Relaxed surfaces of ZnCu2In2S5 (C2221)

Miller indices refer to the conventional cell with roughly a = 27.6 Å, b = 5.5 Å, c = 5.5 Å. A slab's termination, or an adsorbate's site, needn't be the most stable one. Unless it was free, the lattice is the bulk crystal's, which may come from another functional.

A (011) slab (24 Cu, 24 In, 60 S and 12 Zn atoms), relaxed in r2SCAN:
120
Lattice="7.7687 0 0 0 27.6654 0 0 0 24.2728" pbc="T T F"
S 3.655 0.062 7.033
S 0.258 16.494 7.033
S 0.044 0.12 7.138
S 7.719 5.679 7.113
S 4.097 10.93 7.133
S 3.824 5.694 7.228
S 3.85 16.601 7.154
S 4.063 22.063 7.161
S 7.674 22.096 7.174
S 7.686 10.999 7.256
In 5.657 1.107 7.747
In 6.026 17.563 7.707
In 1.994 23.133 7.737
Cu 1.919 1.167 7.809
Zn 5.843 6.645 7.811
Zn 1.814 6.669 7.819
In 2.088 11.972 7.822
Cu 1.971 17.655 7.784
Cu 5.861 23.208 7.804
Cu 5.815 12.081 7.888
Cu 7.755 15.392 9.001
Cu 3.933 26.568 8.97
Cu 7.725 4.486 9.055
Cu 3.814 9.835 9.112
S 1.975 19.478 9.082
Zn 0.004 20.796 9.092
Zn 3.961 20.763 9.07
S 5.715 25.031 9.082
In 0.059 26.345 9.144
S 1.733 2.938 9.157
In 3.82 4.263 9.241
S 5.945 13.9 9.177
In 3.827 15.223 9.208
S 5.935 2.968 9.333
In 7.653 9.646 9.319
S 5.879 19.441 9.28
S 2.153 25.035 9.27
S 2.009 8.35 9.368
S 5.597 8.298 9.38
S 1.764 13.868 9.356
S 3.971 0.112 10.986
S 7.698 16.656 10.994
S 3.818 22.105 11.044
Cu 1.988 23.53 11.025
Cu 5.834 1.495 11.123
S 7.722 5.674 11.085
S 3.758 11.094 11.102
Cu 5.843 18.037 11.12
In 1.964 18.088 11.147
S 0.129 22.144 11.051
In 5.842 23.55 11.095
S 7.641 0.049 11.237
In 1.897 1.486 11.184
Cu 1.893 12.472 11.203
S 3.818 5.63 11.338
Zn 1.899 6.996 11.296
Zn 5.758 6.959 11.308
In 5.806 12.511 11.252
S 3.995 16.658 11.256
S 0.06 11.065 11.37
S 5.865 19.463 12.934
S 1.854 24.898 12.903
S 5.688 2.825 13.017
S 2.041 13.882 13.036
Zn 0.015 20.828 12.976
Zn 3.925 20.792 12.964
In 3.876 26.344 13.021
In 7.719 4.255 13.125
In 0.017 15.319 13.089
Cu 3.848 15.327 13.15
Cu 0.021 26.305 13.07
Cu 3.839 4.204 13.153
S 1.785 8.312 13.221
S 5.865 8.272 13.229
In 3.841 9.717 13.178
Cu 7.695 9.697 13.248
S 1.961 19.506 13.188
S 5.924 24.927 13.171
S 1.985 2.823 13.279
S 5.712 13.945 13.287
S 0.15 0.035 14.916
S 3.747 16.801 14.94
S 4.086 22.131 14.893
S 7.674 22.183 14.905
S 3.803 5.608 14.993
S 7.529 11.202 15.002
In 5.863 18.095 15.032
In 2.03 23.478 14.954
S 3.738 0.067 15.096
In 5.855 1.391 15.065
In 1.855 12.513 15.129
S 0.181 16.771 15.116
S 7.707 5.646 15.19
Zn 5.722 6.93 15.203
Zn 1.91 6.964 15.18
S 3.968 11.198 15.191
Cu 1.957 18.318 15.218
Cu 5.868 23.668 15.161
Cu 1.928 1.559 15.272
Cu 5.75 12.735 15.302
Cu 3.868 25.914 16.385
Cu 7.712 3.822 16.489
In 7.689 9.3 16.536
Cu 3.821 9.375 16.469
In 4.025 14.94 16.526
Cu 7.763 15 16.464
Zn 0.099 20.502 16.454
Zn 3.84 20.478 16.461
In 7.594 25.805 16.451
In 3.656 3.73 16.566
S 5.859 19.527 17.045
S 1.997 24.831 17.016
S 5.833 2.768 17.119
S 5.62 8.23 17.112
S 2.008 8.263 17.099
S 1.87 13.953 17.135
S 5.586 24.762 17.14
S 1.656 2.661 17.24
S 6.028 13.895 17.24
S 1.964 19.512 17.16

A (401) slab (12 Cu, 12 In, 30 S and 6 Zn atoms), relaxed in r2SCAN with the first 22 atoms held:
60
Lattice="5.499 0 0 -2.7495 17.6578 0 0 0 27.1533" pbc="T T F"
S 4.124 2.166 11.386
Cu 0 4.018 11.469
S 4.281 5.969 11.672
Cu 0 7.92 11.876
S -1.375 9.772 11.959
In 0 11.816 12.287
S -1.451 13.811 12.55
Zn 0 15.649 12.748
S -1.298 17.582 13.061
Cu 2.75 1.824 13.21
S 1.375 3.678 13.291
In 2.75 5.725 13.617
S 1.218 7.674 13.822
In 2.75 9.624 14.026
S 1.375 11.671 14.352
Cu 2.75 13.525 14.434
S 1.451 15.424 14.583
Zn 2.75 17.357 14.895
S 4.048 1.537 15.094
In 0 3.533 15.356
S 4.124 5.577 15.684
Cu 0 7.429 15.768
S 4.064 2.633 7.074
S 4.144 6.374 7.676
Cu -0.006 1.303 7.9
Cu -0.408 4.361 8.036
S -1.457 10.47 8.039
In -0.357 8.42 8.547
S -1.513 14.139 8.553
Zn -0.361 12.272 8.9
S 1.463 0.207 9.01
In 2.892 2.29 9.194
Cu -0.356 15.806 9.362
S 1.239 4.174 9.544
In 2.734 6.107 9.707
Cu 2.884 10.146 9.998
S 1.499 8.26 10.111
S 1.459 11.991 10.285
Zn 2.797 13.971 10.492
S 1.312 15.785 10.811
In 0.007 0.142 11.06
S -1.247 9.38 15.991
Cu 0.085 11.259 16.24
S -1.268 13.175 16.204
In -0.024 15.334 16.593
S -1.485 17.275 16.844
Zn 2.804 1.403 17.15
S 1.465 3.353 17.354
S 1.475 7.069 17.533
Cu 2.876 5.205 17.657
In 2.392 13.064 17.778
In 2.744 9.198 18.016
Cu 2.294 17.025 18.249
S 1.148 11.069 18.263
Zn -0.343 3.014 18.74
S 1.335 15.061 18.659
S 4.011 1.135 19.058
In -0.394 6.881 19.106
S 4.048 4.801 19.589
S -1.335 8.902 19.96

A (111) slab (12 Cu, 12 In, 30 S and 6 Zn atoms), relaxed in r2SCAN with the first 20 atoms held:
60
Lattice="7.7687 0 0 1.9462 13.9684 0 0 0 25.406" pbc="T T F"
S 5.93 13.174 11.017
S 9.592 13.143 11.236
In 1.93 0.576 11.321
Cu 5.814 0.578 11.321
S 7.758 4.749 11.799
S 3.87 4.719 12.011
Zn 1.93 6.041 12.088
Zn 5.814 6.037 12.088
S 3.763 10.13 12.551
S 7.866 10.099 12.77
Cu 1.93 11.5 12.855
In 5.814 11.502 12.855
S 5.7 1.709 13.331
S 2.036 1.678 13.548
Cu 3.868 3.082 13.634
In 7.753 3.077 13.634
S 1.819 7.074 14.196
S 5.917 7.075 14.193
In 3.868 8.461 14.389
Cu 7.753 8.456 14.389
S 5.624 13.624 7.199
S 2.024 13.687 7.219
S 7.767 5.269 7.871
In 5.711 0.602 7.963
Cu 1.924 0.701 8.004
S 3.886 5.308 7.966
Zn 1.867 6.192 8.655
Zn 5.903 6.19 8.663
S 7.685 10.707 8.675
S 4.084 10.56 8.805
Cu 5.804 12.035 8.829
In 2.091 11.896 8.98
S 1.773 2.316 9.532
Cu 7.748 3.821 9.631
S 5.964 2.292 9.74
In 3.871 3.615 9.761
S 2.048 7.665 10.405
S 5.713 7.653 10.413
Cu 3.869 9.098 10.458
In 7.755 9.075 10.478
S 2.111 12.616 14.837
In 5.908 0.01 15.144
S 5.705 12.69 15.056
Cu 1.866 0.154 15.292
S 3.832 4.192 15.641
S 7.735 4.184 15.856
Zn 1.931 5.504 15.982
Zn 5.762 5.479 15.971
Cu 5.817 10.735 16.109
S 7.738 9.702 16.369
S 3.98 9.62 16.629
Cu 7.731 2.202 16.899
In 3.684 2.125 16.958
In 2 11.246 17
S 1.686 0.94 17.436
S 5.854 1.08 17.389
Cu 3.848 7.646 17.61
In 7.713 7.622 17.634
S 5.666 6.446 18.073
S 2.017 6.483 18.085
